Relaxed structures: amorphous Ti84Ba16 oxide

A learned potential made each cell by melting and quenching, and DFT then relaxed it at 0 K.

A cell of the glass, with its volume free (Ba6O66Ti30), relaxed in r2SCAN+rVV10:
102
Lattice="10.9437 0 0 0 10.9437 0 0 0 10.9437" pbc="T T T"
O 6.918 8.707 0.127
O 9.718 3.23 0.44
O 5.059 4.105 0.432
Ti 2.578 6.783 0.395
O 4.718 6.863 0.644
Ti 7.966 7.032 0.595
O 2.618 2.945 0.73
Ti 10.686 4.818 0.914
O 9.148 5.697 1.075
O 0.793 9.389 1.075
O 4.823 9.834 1.078
Ti 2.997 9.898 1.122
O 7.522 0.383 1.151
Ba 0.49 1.387 1.247
O 0.886 6.333 1.346
O 9.12 8.636 1.662
Ba 7.334 3.469 1.933
Ti 3.718 3.65 1.874
O 3.049 5.501 2.007
O 2.935 8.193 2.015
O 6.903 6.867 2.142
O 4.91 2.035 2.188
O 0.487 4.075 2.454
Ti 5.15 6.382 2.516
O 2.761 0.08 2.583
Ti 10.561 8.972 2.667
O 9.411 2.507 3.132
O 5.287 4.751 3.071
Ti 1.361 5.862 3.117
Ba 6.892 9.49 3.219
O 10.447 10.767 3.168
Ti 3.88 1.239 3.471
O 2.93 2.874 3.52
O 0.937 7.859 3.476
O 10.343 5.852 3.712
O 4.859 7.786 3.748
Ti 3.05 8.157 3.846
Ti 10.271 3.904 4.077
Ti 9.589 1.023 4.243
O 8.289 4.459 4.294
O 2.765 6.412 4.343
O 7.74 0.885 4.391
O 9.594 8.659 4.438
O 5.156 0.28 4.531
O 0.238 2.227 4.628
O 1.265 4.543 4.76
Ti 10.134 7.062 5.065
O 2.996 9.419 5.183
O 2.945 1.11 5.277
Ti 1.996 2.676 5.321
O 5.472 2.956 5.642
Ti 6.728 1.686 5.768
O 0.792 7.003 5.921
Ti 8.173 4.649 6.024
Ti 4.142 10.631 6.031
O 9.804 0.679 6.095
O 10.049 4.057 6.07
Ti 2.121 5.645 6.06
O 3.064 3.859 6.346
O 8.833 6.492 6.268
Ba 0.697 9.77 6.504
O 7.993 2.73 6.566
O 3.967 6.134 6.579
O 5.206 9.112 6.646
O 6.539 5.255 6.665
Ti 4.953 4.408 6.763
Ti 10.226 2.328 6.872
O 6.008 0.538 7.032
O 1.102 2.203 6.977
Ti 4.364 7.681 7.513
O 3.197 0.082 7.641
O 1.451 5.375 7.792
O 7.614 8.621 7.776
O 2.811 8.365 7.898
O 10.427 7.758 7.978
Ti 6.472 10 8.075
Ti 8.764 7.263 8.213
O 9.947 2.463 8.638
O 4.883 4.155 8.569
O 9.269 5.476 8.75
Ti 0.284 6.132 8.903
Ba 2.314 3.207 9.044
O 5.151 7.189 9.073
O 0.968 9.872 9.113
Ti 2.818 9.97 9.102
O 4.988 9.803 9.23
O 7.402 10.889 9.365
Ti 9.051 3.677 9.693
O 7.442 3.184 9.942
O 0.364 4.711 10.108
Ti 5.163 5.355 10.097
O 3.167 5.609 10.147
O 1.003 7.316 10.091
O 9.17 7.95 10.117
O 6.959 5.995 10.442
Ti 10.872 9.007 10.384
Ba 5.463 1.42 10.534
O 3.138 8.569 10.533
O 2.827 0.183 10.604
O 9.917 10.592 10.625
Ti 5.144 8.491 10.665
Ti 8.16 10.221 10.931

A cell of the glass, with its volume free (Ba6O64Ti29), relaxed in r2SCAN+rVV10:
99
Lattice="10.7736 0 0 0 10.7736 0 0 0 10.7736" pbc="T T T"
Ti 9.007 9.384 0.054
O 9.525 0.497 0.206
Ti 2.419 3.417 0.201
O 0.914 1.878 0.348
O 6.923 1.91 0.276
Ti 10.093 4.676 0.324
O 7.949 7.851 0.259
O 1.835 10.223 0.259
O 9.325 2.953 0.527
Ti 4.232 5.701 0.672
Ti 7.489 5.986 0.849
O 3.394 1.692 0.875
O 1.018 4.31 1.037
Ti 5.578 3.036 1.081
Ti 1.307 8.18 1.125
O 3.053 7.098 1.231
O 10.468 9.287 1.293
O 4.529 9.961 1.263
Ti 0.489 0.466 1.418
O 3.75 4.037 1.563
O 6.312 4.607 1.569
Ti 8.508 1.691 1.681
O 9.127 5.352 1.745
O 7.557 10.758 1.982
O 0.395 7.041 2.333
O 2.225 8.99 2.448
O 5.27 1.719 2.492
Ti 3.978 8.325 2.486
O 9.948 1.152 2.637
O 4.915 6.558 2.666
O 1.634 0.763 2.811
O 7.773 7.069 2.793
Ti 6.015 10.759 2.803
Ti 3.347 1.383 3.032
O 7.764 2.76 2.957
O 5.763 8.894 3.12
Ti 9.63 6.586 3.195
Ba 2.183 5.309 3.353
Ti 6.296 6.975 3.828
O 3.969 10.702 3.888
O 2.938 2.71 4.167
O 10.226 5.169 4.195
O 3.72 8.121 4.333
Ti 6.915 3.632 4.368
O 6.345 0.068 4.723
O 6.803 5.41 4.703
O 9.719 7.587 4.804
Ba 10.447 2.36 4.905
Ba 1.379 9.248 4.867
Ti 5.015 9.383 5.034
O 5.554 2.68 5.154
O 3.874 5.006 5.198
O 6.182 7.994 5.454
O 1.439 6.631 5.564
O 7.953 3.104 5.698
Ti 3.852 3.388 5.737
Ti 10.572 6.177 5.829
O 8.571 0.694 6.038
O 1.378 0.66 6.13
Ti 6.986 1.327 6.182
O 3.977 9.479 6.544
O 2.001 3.167 6.669
O 10.449 4.41 6.735
Ba 8.425 8.99 6.831
O 3.975 1.497 7.173
Ba 3.797 6.792 7.171
Ti 2.091 1.366 7.522
O 4.542 4.193 7.486
O 9.772 6.84 7.47
O 6.371 10.714 7.453
O 1.085 8.743 7.629
Ba 7.789 4.78 7.783
Ti 1.032 4.184 7.916
O 6.411 2.358 7.991
Ti 4.622 10.389 8.014
O 1.498 5.882 8.163
O 6.846 7.407 8.311
O 0.481 0.839 8.642
Ti 4.613 2.808 8.576
O 8.63 1.668 8.828
Ti 0.26 7.162 8.818
O 2.801 10.663 8.756
O 2.582 2.831 9.132
Ti 1.138 9.763 9.068
O 4.775 9.004 9.22
O 10.673 3.689 9.31
Ti 7.006 1.058 9.377
O 9.978 9.026 9.355
O 4.962 0.881 9.57
Ti 10.173 1.891 9.793
Ti 6.4 8.184 9.764
O 7.376 9.99 9.821
O 1.548 8.09 9.982
O 5.09 3.583 10.184
O 8.15 5.136 10.267
O 3.046 5.158 10.262
O 10.483 6.319 10.279
O 5.714 6.657 10.735
Ti 3.608 0.105 10.767

A cell of the glass, with its volume free (Ba6O66Ti30), relaxed in r2SCAN+rVV10:
102
Lattice="10.943 0 0 0 10.943 0 0 0 10.943" pbc="T T T"
O 10.359 1.284 0.196
O 2.986 2.61 0.192
Ti 10.481 3.179 0.186
O 10.05 9.645 0.15
Ti 2.487 7.3 0.353
Ti 10.271 7.868 0.43
O 7.058 4.779 0.52
O 2.03 5.25 0.539
O 10.01 5.12 0.614
O 4.965 0.996 0.847
Ba 6.064 7.451 0.812
O 7.935 0.22 1.158
O 1.76 8.739 1.373
Ti 9.728 0.091 1.463
O 3.489 6.733 1.736
Ti 3.868 2.337 1.792
O 0.399 3.466 1.803
O 4.991 3.691 1.833
Ti 6.366 0.777 1.966
O 10.472 7.076 2.091
Ti 6.846 4.105 2.229
O 1.588 0.513 2.548
O 8.746 4.077 2.472
Ti 2.647 5.14 2.455
Ti 10.361 5.08 2.499
O 10.493 9.756 2.724
O 9.989 1.437 2.805
O 7.175 2.224 2.821
O 5.974 10.179 2.791
O 2.547 3.105 2.92
O 8.225 8.478 2.912
Ti 1.474 9.619 2.931
Ti 0.884 2.116 3.21
O 6.645 5.572 3.222
O 5.431 7.828 3.267
O 4.599 1.37 3.368
O 1.171 5.522 3.426
Ti 9.902 8.108 3.69
O 3.872 5.177 3.772
Ti 8.904 2.646 3.899
Ti 6.788 8.704 4.004
O 3.129 9.588 3.995
O 10.556 3.654 4.096
Ti 4.578 10.679 4.097
O 9.6 6.115 4.173
Ti 5.102 6.311 4.432
O 0.772 8.469 4.378
O 7.79 3.767 4.885
O 1.166 1.768 5.012
Ti 7.918 5.7 4.967
O 6.916 7.327 5.238
O 6.055 9.997 5.192
O 9.205 1.49 5.333
Ti 0.589 5.035 5.407
O 4.008 7.447 5.466
O 9.412 8.506 5.452
Ba 3.687 2.832 5.607
O 5.701 5.05 5.646
O 4.002 0.075 5.904
O 2.182 4.801 5.893
Ti 3.509 9.086 6.104
Ti 10.726 1.365 6.224
O 6.171 1.983 6.267
Ti 0.13 8.691 6.279
O 0.352 6.574 6.518
O 0.142 10.533 6.451
Ti 6.905 3.699 6.682
O 10.794 3.722 6.655
O 8.111 5.484 6.668
Ti 5.976 0.227 6.789
O 2.046 8.773 7.01
O 7.492 10.559 7.374
O 4.747 8.963 7.561
O 8.255 3.066 7.712
Ba 4.055 6.204 7.679
Ba 7.803 7.977 7.774
O 5.652 4.123 7.964
O 10.427 1.591 8.091
O 10.505 8.336 8.076
Ti 9.989 3.408 8.222
Ti 0.321 6.586 8.411
O 5.2 0.52 8.512
O 3.212 2.796 8.688
O 1.847 5.547 8.769
O 9.883 5.47 8.769
O 7.047 5.828 9.306
Ti 4.596 9.647 9.302
Ba 0.817 10.525 9.278
Ba 7.831 0.935 9.504
Ti 4.136 1.633 9.741
O 0.612 3.421 9.717
Ti 5.854 4.331 9.793
Ti 2.441 4.169 9.946
O 3.274 10.901 9.912
O 6.151 9.378 10.022
O 5.817 2.558 10.085
O 8.935 3.42 10.07
O 4.233 5.023 10.091
O 3.672 8.05 10.137
O 0.719 7.413 10.247
Ti 8.572 5.382 10.254
O 8.719 7.248 10.682

A cell of the glass, with its volume free (Ba6O64Ti29), relaxed in r2SCAN+rVV10:
99
Lattice="10.862 0 0 0 10.862 0 0 0 10.862" pbc="T T T"
Ba 3.067 2.123 0.127
O 4.546 4.381 0.149
O 2.304 8.767 0.103
O 5.284 7.083 0.216
Ti 0.952 7.567 0.245
O 8.589 0.088 0.517
Ti 8.57 6.193 0.461
O 6.256 1.552 0.698
O 10.502 8.683 0.738
Ti 6.692 10.72 0.666
O 10.421 5.75 0.751
O 0.987 3.728 0.866
O 7.575 4.854 0.999
O 4.339 10.553 1.144
Ti 10.42 10.438 1.313
O 8.28 7.327 1.884
O 1.316 6.962 2.079
O 6.692 9.805 2.229
Ti 0.71 5.052 2.272
O 10.586 1.279 2.429
Ba 8.228 2.299 2.419
Ba 5.499 5.578 2.51
O 1.183 10.134 2.466
O 2.441 4.475 2.784
Ti 4.182 0.097 2.884
O 10.098 4.112 2.884
O 2.812 1.401 2.999
Ti 7.9 8.653 3.01
O 9.318 9.842 3.065
Ti 1.648 8.429 3.227
O 4.598 3.314 3.485
Ti 0.97 0.869 3.58
O 3.399 9.557 3.692
O 5.623 0.833 3.756
O 6.34 7.58 3.876
Ti 2.876 3.279 4.028
O 2.849 7.283 4.217
O 6.864 3.688 4.252
O 0.653 5.522 4.337
O 0.454 8.478 4.463
O 1.124 2.58 4.565
Ti 5.52 2.312 4.786
Ti 10.155 4.185 4.76
O 8.442 8.352 4.896
O 8.779 5.174 5.234
O 0.35 0.273 5.265
O 9.423 2.467 5.323
Ti 9.882 9.601 5.253
Ti 2.068 6.059 5.389
Ti 3.871 8.657 5.388
O 2.891 4.432 5.582
Ti 6.832 7.835 5.568
O 3.939 2.008 5.701
O 5.595 9.205 5.716
Ti 7.265 4.291 5.905
O 8.52 10.818 5.901
O 6.768 2.038 6.176
O 6.607 6.087 6.242
O 4.034 6.941 6.269
Ti 0.43 2.125 6.407
O 3.055 9.665 6.474
O 0.05 4.015 6.58
O 5.313 4.057 6.576
Ti 8.459 1.483 6.754
O 10.089 8.889 6.854
O 1.478 6.615 6.995
Ti 3.559 3.098 7.247
Ti 4.943 5.732 7.197
O 1.929 2.177 7.407
O 8.241 3.725 7.443
O 9.28 6.528 7.522
Ba 5.388 0.007 7.648
O 10.23 1.372 7.755
O 7.158 8.401 7.754
Ti 9.641 4.87 7.872
O 3.41 5.036 8.282
Ti 8.9 8.221 8.282
Ba 1.221 9.893 8.253
O 7.823 1.093 8.596
O 4.425 2.41 8.567
Ti 1.585 5.951 8.699
O 5.789 5.975 8.848
O 0.516 4.465 8.982
O 4.369 8.226 8.978
O 9.417 9.792 9.098
O 0.445 7.312 9.303
Ti 6.175 7.83 9.513
O 3.402 10.788 9.468
Ti 9.352 0.694 9.631
Ba 6.811 3.386 9.695
O 9.028 5.003 9.657
O 8.014 7.462 9.96
Ti 4.241 5.819 10.128
O 6.034 9.664 10.131
O 2.411 6.173 10.384
Ti 3.929 9.446 10.405
O 9.45 2.526 10.487
O 0.192 0.354 10.639
Ti 10.468 4.003 10.572
